Relaxed structures from a DFT study of Cu substituting for Al at the (101)[010] symmetric tilt grain boundary in θ-CuAl2

They can include metastable forms and reference structures, such as a clean host or a free molecule. Learned potentials proposed many of the starting structures, and made any amorphous part.

A bicrystal and its third vector (Al111Cu57), relaxed in r2SCAN:
168
Lattice="9.0021 -3.8423 0 6.0014 7.6847 0.0001 0.0002 0.0003 26.4464" pbc="T T T"
Cu 6.038 -1.512 0.002
Al 4.077 0.078 0.002
Al 10.077 0.075 0.002
Al 1 0.947 0.002
Al 6.998 0.95 0.002
Cu 3.037 2.329 0.002
Cu 9.037 2.33 0.002
Al 7.075 3.917 0.002
Al 13.078 3.92 0.002
Al 4.003 4.787 0.002
Al 9.999 4.793 0.002
Cu 6.037 6.171 0.002
Al 8.063 -1.413 1.56
Al 5.06 2.426 1.564
Al 11.062 2.428 1.559
Al 8.062 6.272 1.563
Cu 8.965 -3.812 1.953
Cu 5.965 0.034 1.956
Cu 11.966 0.031 1.953
Cu 8.964 3.876 1.954
Al 2.094 1.567 2.363
Al 8.094 1.569 2.365
Al 5.095 5.409 2.364
Al 11.094 5.41 2.365
Al 3.965 0.068 3.498
Al 9.967 0.063 3.49
Al 6.968 3.906 3.496
Al 12.969 3.907 3.492
Cu 9 -2.27 3.8
Cu 5.997 1.573 3.808
Cu 11.997 1.572 3.8
Cu 8.997 5.418 3.805
Al 6.962 -0.776 4.165
Al 3.956 3.068 4.168
Al 9.956 3.069 4.165
Al 6.959 6.913 4.17
Al 2.038 1.579 5.363
Al 8.04 1.575 5.354
Al 5.039 5.419 5.354
Al 11.038 5.42 5.352
Cu 3.002 -0.76 5.692
Cu 9.007 -0.769 5.683
Cu 6 3.077 5.689
Cu 12.002 3.072 5.68
Al 8.043 -3.106 6.026
Al 5.043 0.74 6.042
Al 11.051 0.729 6.031
Al 8.041 4.584 6.029
Al 6.974 -0.757 7.213
Al 3.969 3.089 7.24
Al 9.968 3.084 7.208
Al 6.966 6.937 7.216
Cu 12.009 4.586 7.549
Cu 9.016 0.744 7.553
Cu 3.008 0.76 7.578
Cu 6.007 4.59 7.563
Al 3.975 -1.592 7.883
Al 9.982 -1.591 7.91
Al 6.976 2.242 7.885
Al 12.971 2.244 7.886
Al 8.06 -3.081 9.067
Al 11.061 0.743 9.097
Al 5.052 0.759 9.089
Al 8.052 4.6 9.066
Cu 6.017 -1.592 9.424
Cu 9.014 2.242 9.43
Cu 6.01 6.095 9.436
Cu 3.016 2.259 9.487
Al 11.043 3.766 9.742
Al 2.035 -0.073 9.758
Al 8.089 -0.135 9.751
Al 5.036 3.765 9.781
Al 3.919 -1.579 10.864
Al 6.928 2.237 10.861
Al 12.916 2.257 10.877
Al 10.003 -1.577 11.044
Cu 6.057 -0.057 11.276
Cu 9.034 3.805 11.271
Cu 6.039 7.642 11.271
Cu 3.053 3.784 11.368
Al 9.993 1.488 11.632
Al 6.931 -2.456 11.659
Al 3.909 1.383 11.724
Al 6.938 5.244 11.673
Cu 8.928 -2.384 13.226
Al 4.999 -0.961 13.225
Cu 10.368 -0.372 13.226
Al 1.927 -0.072 13.226
Al 7.885 -0.11 13.228
Cu 5.967 1.497 13.225
Cu 11.994 1.556 13.226
Al 7.96 2.938 13.226
Al 14.031 2.878 13.226
Al 4.914 3.756 13.226
Al 10.923 3.787 13.227
Cu 8.959 5.349 13.225
Al 3.91 1.383 14.727
Al 6.93 -2.458 14.792
Al 9.992 1.488 14.82
Al 6.938 5.243 14.778
Cu 3.053 3.783 15.082
Cu 6.057 -0.057 15.174
Cu 9.034 3.805 15.18
Cu 6.039 7.642 15.18
Al 10.003 -1.578 15.407
Al 3.92 -1.579 15.587
Al 6.929 2.237 15.59
Al 12.916 2.257 15.574
Al 2.035 -0.073 16.693
Al 8.09 -0.135 16.7
Al 5.036 3.764 16.67
Al 11.043 3.766 16.708
Cu 6.017 -1.592 17.027
Cu 9.015 2.243 17.021
Cu 3.016 2.258 16.964
Cu 6.011 6.095 17.015
Al 8.06 -3.081 17.384
Al 11.062 0.743 17.354
Al 5.053 0.759 17.362
Al 8.052 4.6 17.385
Al 9.982 -1.591 18.541
Al 3.975 -1.592 18.567
Al 6.977 2.243 18.566
Al 12.971 2.244 18.565
Cu 9.016 0.744 18.898
Cu 3.008 0.76 18.873
Cu 6.007 4.59 18.888
Cu 12.009 4.586 18.901
Al 6.974 -0.757 19.237
Al 3.969 3.089 19.211
Al 9.968 3.084 19.243
Al 6.966 6.937 19.234
Al 8.043 -3.106 20.425
Al 5.043 0.741 20.409
Al 11.051 0.729 20.42
Al 8.041 4.584 20.422
Cu 3.002 -0.759 20.758
Cu 9.007 -0.769 20.768
Cu 6 3.077 20.762
Cu 12.002 3.072 20.771
Al 2.038 1.579 21.088
Al 8.04 1.575 21.097
Al 5.039 5.419 21.097
Al 11.038 5.42 21.099
Al 6.962 -0.776 22.286
Al 3.956 3.068 22.283
Al 9.957 3.069 22.286
Al 6.959 6.913 22.281
Cu 5.997 1.573 22.643
Cu 8.997 5.419 22.646
Cu 9 -2.27 22.65
Cu 11.997 1.572 22.651
Al 3.965 0.068 22.953
Al 9.967 0.063 22.961
Al 6.968 3.907 22.955
Al 12.969 3.907 22.959
Al 2.094 1.567 24.087
Al 8.094 1.569 24.086
Al 5.095 5.409 24.086
Al 11.094 5.411 24.086
Cu 8.965 -3.811 24.498
Cu 5.965 0.034 24.495
Cu 11.966 0.032 24.498
Cu 8.964 3.876 24.497
Al 8.063 -1.413 24.891
Al 5.06 2.426 24.887
Al 11.062 2.429 24.892
Al 8.062 6.272 24.888

A bicrystal and its third vector (Al27Cu15), relaxed in r2SCAN:
42
Lattice="3.0007 3.8423 0.0002 -3.0007 3.8423 0 0.0009 0.0009 26.4512" pbc="T T T"
Al 1.093 3.923 0.001
Al -1.98 4.783 0.001
Cu 0.052 6.175 0.002
Al -0.923 2.435 1.571
Cu -0.026 0.037 1.96
Al -0.896 5.412 2.371
Al 0.971 3.909 3.508
Cu 0.004 1.576 3.821
Al -2.043 3.069 4.181
Al -0.955 5.428 5.38
Cu 0.001 3.085 5.709
Al 2.047 4.588 6.061
Al -2.035 3.093 7.255
Cu 0.005 4.596 7.593
Al 0.968 2.255 7.925
Al 2.057 4.607 9.125
Cu -0.005 6.105 9.476
Al -0.949 3.743 9.809
Al 0.992 2.268 11.051
Cu 0.029 7.642 11.353
Al 0.932 5.326 11.658
Cu -0.083 1.526 13.228
Cu 1.324 3.497 13.227
Al -1.162 3.795 13.227
Al 0.931 5.324 14.797
Cu 0.031 7.641 15.102
Al 0.993 2.268 15.403
Al -0.947 3.743 16.646
Cu -0.003 6.106 16.979
Al 2.06 4.607 17.328
Al 0.97 2.255 18.529
Cu 0.008 4.596 18.861
Al -2.033 3.094 19.2
Al 2.05 4.589 20.393
Cu 0.004 3.086 20.745
Al -0.952 5.429 21.074
Al -2.04 3.07 22.273
Cu 0.007 1.577 22.633
Al 0.974 3.91 22.946
Al -0.893 5.413 24.082
Cu -0.023 0.036 24.494
Al -0.922 2.434 24.883
